Relaxed point defects in MgCdTe2 (P-4m2)

Each is one defect in a periodic cell, named by the atoms that it adds and removes. Nearby atoms may have rearranged, and its site needn't be the most stable one. Unless it was free, the lattice is the bulk crystal's, which may come from another functional.

Au in place of one Mg atom (AuCd12Mg11Te24, charge +1, atomic moments summing to 1.3 μB), relaxed in r2SCAN+rVV10:
48
Lattice="-4.5888 -9.1775 -6.4538 4.5888 -9.1775 6.4538 -9.1775 4.5888 6.4538" pbc="T T T"
Cd -6.877 -6.923 -3.271
Te -2.326 -13.745 -1.589
Te -6.882 -9.191 -1.59
Te -2.314 -9.188 -1.57
Te -6.85 -4.617 -1.619
Te -2.304 -4.61 -1.619
Mg -9.162 -9.195 0.013
Mg -4.608 -9.195 0.015
Mg -9.087 -4.613 0.032
Mg -4.58 -4.609 -0.016
Te 0.002 -16.134 1.5
Te -4.597 -2.304 1.545
Te 0.009 -2.239 1.488
Te -4.612 -11.483 1.614
Te -0.003 -11.471 1.595
Te -9.155 -6.906 1.588
Te -4.59 -6.891 1.565
Te 0.01 -6.874 1.579
Te -9.152 -2.297 1.567
Cd -2.301 -11.464 3.236
Cd -11.474 -6.857 3.183
Cd -6.862 -6.884 3.237
Cd -2.298 -6.878 3.21
Cd -11.463 -2.342 3.18
Cd -6.868 -2.312 3.227
Cd -2.293 -2.268 3.168
Cd -6.895 -11.467 3.282
Te -2.281 -4.561 4.832
Te -6.878 -9.169 4.914
Te -2.325 -9.162 4.875
Te 2.25 -9.167 4.948
Te -6.877 -4.592 4.893
Te -6.861 -0.012 4.884
Te -6.845 -13.77 4.981
Mg -9.197 -9.158 6.423
Mg -9.182 -4.588 6.441
Mg -4.565 -4.569 6.436
Mg -9.18 -0.019 6.398
Mg -4.587 -9.155 6.486
Mg -0.078 -9.157 6.487
Mg -0.024 -4.567 6.454
Te -0.03 -6.85 8.049
Te -4.577 -6.844 8.052
Te -4.574 -2.309 8.06
Cd -6.874 -6.869 9.691
Cd -2.312 -6.882 9.724
Cd -6.874 -2.287 9.69
Au -4.604 -4.593 12.778

Au in place of one Mg atom (AuCd12Mg11Te24, charge +3), relaxed in r2SCAN+rVV10:
48
Lattice="-4.5888 -9.1775 -6.4538 4.5888 -9.1775 6.4538 -9.1775 4.5888 6.4538" pbc="T T T"
Cd -6.877 -6.936 -3.32
Te -6.825 -4.63 -1.665
Te -2.308 -4.638 -1.665
Te -2.362 -13.711 -1.59
Te -6.87 -9.207 -1.639
Te -2.337 -9.203 -1.606
Mg -0.05 -13.649 -0.052
Mg -4.619 -9.204 -0.004
Mg -0.028 -9.168 -0.039
Mg -9.007 -4.644 0.045
Mg -4.571 -4.642 -0.049
Te 0.001 -16.111 1.42
Te 0 -2.272 1.4
Te -4.604 -2.321 1.503
Te -0.008 -11.42 1.64
Te -9.136 -6.941 1.589
Te -4.595 -6.903 1.556
Te 0.018 -6.888 1.603
Te -9.131 -2.303 1.55
Te -4.634 -11.47 1.65
Cd -11.477 -6.857 3.119
Cd -11.447 -2.372 3.12
Cd -2.308 -2.273 3.107
Cd -2.317 -11.435 3.244
Cd -6.844 -6.881 3.233
Cd -2.311 -6.867 3.188
Cd -6.847 -2.344 3.207
Cd -6.901 -11.431 3.325
Cd 2.311 -11.446 3.254
Cd 2.307 -6.848 3.256
Te -2.296 -4.543 4.802
Te -2.342 -9.133 4.88
Te -6.883 -4.598 4.899
Te -6.834 -0.041 4.874
Te -6.88 -9.144 4.957
Te 2.264 -9.149 5.033
Te -6.82 -13.764 5.055
Mg -9.179 -0.1 6.336
Mg -4.569 -4.545 6.43
Mg -0.066 -4.525 6.45
Mg -4.583 -9.123 6.515
Mg -0.126 -9.135 6.511
Mg -4.545 -0.051 6.457
Te -4.572 -6.799 8.086
Te -0.051 -6.809 8.064
Te -4.565 -2.318 8.107
Cd -2.321 -6.898 9.749
Au -4.57 -4.593 12.797

Au in place of one Mg atom (AuCd12Mg11Te24, charge -1), relaxed in r2SCAN+rVV10:
48
Lattice="-4.5888 -9.1775 -6.4538 4.5888 -9.1775 6.4538 -9.1775 4.5888 6.4538" pbc="T T T"
Cd -2.341 -11.48 -3.235
Cd -6.84 -6.872 -3.245
Cd -2.338 -6.853 -3.231
Te -2.28 -13.774 -1.574
Te -6.894 -9.169 -1.567
Te -2.291 -9.167 -1.579
Te -6.886 -4.578 -1.561
Te -2.288 -4.566 -1.556
Mg -4.569 -13.776 -0.001
Mg 0.003 -13.787 0.021
Mg -9.185 -9.161 0.01
Mg -4.587 -9.164 -0.015
Mg -0.01 -9.158 0.003
Mg -9.206 -4.569 -0.013
Mg -4.585 -4.562 0.004
Mg 0 -4.526 0.036
Te 0.004 -16.065 1.567
Te -4.581 -11.462 1.557
Te 0.002 -11.461 1.56
Te -9.189 -6.861 1.582
Te -4.59 -6.871 1.572
Te -0.002 -6.86 1.569
Te -9.186 -2.281 1.586
Te -4.579 -2.279 1.592
Te 0.003 -2.235 1.562
Cd -6.871 -11.508 3.237
Cd -2.288 -11.474 3.22
Cd -6.893 -6.877 3.227
Cd -2.289 -6.881 3.229
Cd -6.883 -2.269 3.228
Cd -2.24 -2.296 3.216
Cd 2.284 -11.425 3.253
Cd 2.285 -6.927 3.251
Te -6.9 -13.75 4.899
Te -6.887 -9.176 4.873
Te -2.299 -9.178 4.888
Te 2.316 -9.172 4.902
Te -6.883 -4.576 4.887
Te -2.296 -4.591 4.894
Te -6.891 0.022 4.887
Au -9.177 -13.726 6.441
Mg 0.027 -9.172 6.437
Mg -4.601 -9.167 6.461
Mg -4.59 -4.582 6.473
Te -4.588 -6.878 8.041
Te 0.011 -6.887 8.031
Te -4.592 -2.28 8.034
Cd -2.279 -6.826 9.703

Au in place of one Mg atom (AuCd12Mg11Te24, atomic moments summing to 0.7 μB), relaxed in r2SCAN+rVV10:
48
Lattice="-4.5888 -9.1775 -6.4538 4.5888 -9.1775 6.4538 -9.1775 4.5888 6.4538" pbc="T T T"
Cd -2.301 -11.456 -3.218
Cd -6.877 -6.904 -3.227
Te -2.296 -13.78 -1.594
Te -6.877 -4.592 -1.586
Te -2.306 -4.57 -1.59
Te -6.901 -9.176 -1.547
Te -2.285 -9.168 -1.549
Mg -4.578 -13.769 -0.006
Mg -9.192 -9.164 0.021
Mg -4.593 -9.163 0
Mg 0.007 -9.175 0.013
Mg -9.183 -4.586 -0.015
Mg -4.591 -4.577 0.002
Mg -0.009 -4.501 -0.013
Te 0 -11.517 1.549
Te -0.013 -6.835 1.546
Te 0.002 -16.167 1.583
Te -4.577 -11.467 1.556
Te -9.183 -6.865 1.585
Te -4.597 -6.872 1.576
Te -9.169 -2.288 1.569
Te -4.587 -2.286 1.582
Te -0.006 -2.185 1.602
Cd -6.868 -11.486 3.208
Cd -2.289 -11.474 3.212
Cd -6.89 -6.875 3.233
Cd -2.294 -6.882 3.218
Cd 2.279 -6.908 3.204
Cd -11.464 -2.303 3.221
Cd -6.882 -2.276 3.233
Cd -2.289 -2.287 3.238
Te -6.885 -13.744 4.885
Te -6.877 -9.188 4.872
Te -2.291 -9.18 4.869
Te 2.299 -9.168 4.881
Te -6.883 -4.577 4.888
Te -2.288 -4.592 4.878
Te -6.887 0.032 4.882
Mg -9.176 -9.257 6.426
Mg -4.584 -9.173 6.449
Mg 0.01 -9.18 6.441
Mg -4.582 -4.579 6.452
Te -4.579 -6.876 8.023
Te 0.01 -6.884 8.02
Te -4.589 -2.291 8.027
Cd -6.884 -6.85 9.662
Cd -2.282 -6.845 9.675
Au -4.586 -4.596 12.828

Au in place of one Mg atom (AuCd12Mg11Te24, charge +2, atomic moments summing to 0.6 μB), relaxed in r2SCAN+rVV10:
48
Lattice="-4.5888 -9.1775 -6.4538 4.5888 -9.1775 6.4538 -9.1775 4.5888 6.4538" pbc="T T T"
Cd -6.886 -6.918 -3.267
Te -2.33 -13.745 -1.585
Te -6.887 -9.188 -1.584
Te -2.311 -9.187 -1.553
Te -6.854 -4.612 -1.617
Te -2.31 -4.598 -1.624
Mg -0.024 -13.755 -0.033
Mg -9.167 -9.191 0.013
Mg -4.612 -9.192 0.016
Mg -9.091 -4.613 0.032
Mg -4.583 -4.614 -0.018
Te 0.003 -16.157 1.523
Te -4.594 -2.3 1.539
Te 0.015 -2.205 1.505
Te -4.612 -11.481 1.622
Te -0.005 -11.473 1.598
Te -9.154 -6.905 1.594
Te -4.591 -6.891 1.571
Te 0.008 -6.852 1.572
Te -9.151 -2.293 1.573
Cd -2.3 -11.458 3.233
Cd -11.459 -6.85 3.19
Cd -6.859 -6.878 3.234
Cd -2.296 -6.879 3.199
Cd -11.449 -2.346 3.188
Cd -6.862 -2.306 3.219
Cd -2.302 -2.26 3.166
Cd -6.896 -11.446 3.268
Te -2.279 -4.558 4.822
Te -6.879 -9.166 4.926
Te -2.32 -9.156 4.875
Te 2.27 -9.157 4.945
Te -6.876 -4.584 4.892
Te -6.861 -0.001 4.881
Te -6.863 -13.759 4.99
Mg -9.174 -4.582 6.442
Mg -4.562 -4.563 6.424
Mg -9.184 0.008 6.382
Mg -4.581 -9.153 6.485
Mg -0.069 -9.152 6.477
Mg -0.031 -4.558 6.452
Te -0.027 -6.843 8.049
Te -4.573 -6.835 8.05
Te -4.575 -2.31 8.064
Cd -6.872 -6.861 9.673
Cd -2.31 -6.873 9.711
Cd -6.879 -2.271 9.67
Au -4.604 -4.591 12.795
